Relaxed surfaces of GaHf4N2TlPb (P3m1)

Miller indices refer to the conventional cell with roughly a = 3.2 Å, c = 17.4 Å. A slab's termination, or an adsorbate's site, needn't be the most stable one. Unless it was free, the lattice is the bulk crystal's, which may come from another functional.

A (0001) slab (1 Ga, 4 Hf, 2 N, 1 Pb and 1 Tl atoms), relaxed in r2SCAN with the first 3 atoms held:
9
Lattice="3.2524 0 0 -1.6262 2.8166 0 0 0 29.3349" pbc="T T F"
Hf 0 1.878 12.534
Ga 1.626 0.939 14.697
Hf 0 1.878 16.865
Pb 0 1.878 7.406
Hf 1.626 0.939 10.05
N 0 0 11.277
N 0 0 18.109
Hf 1.626 0.939 19.342
Tl 0 1.878 21.995
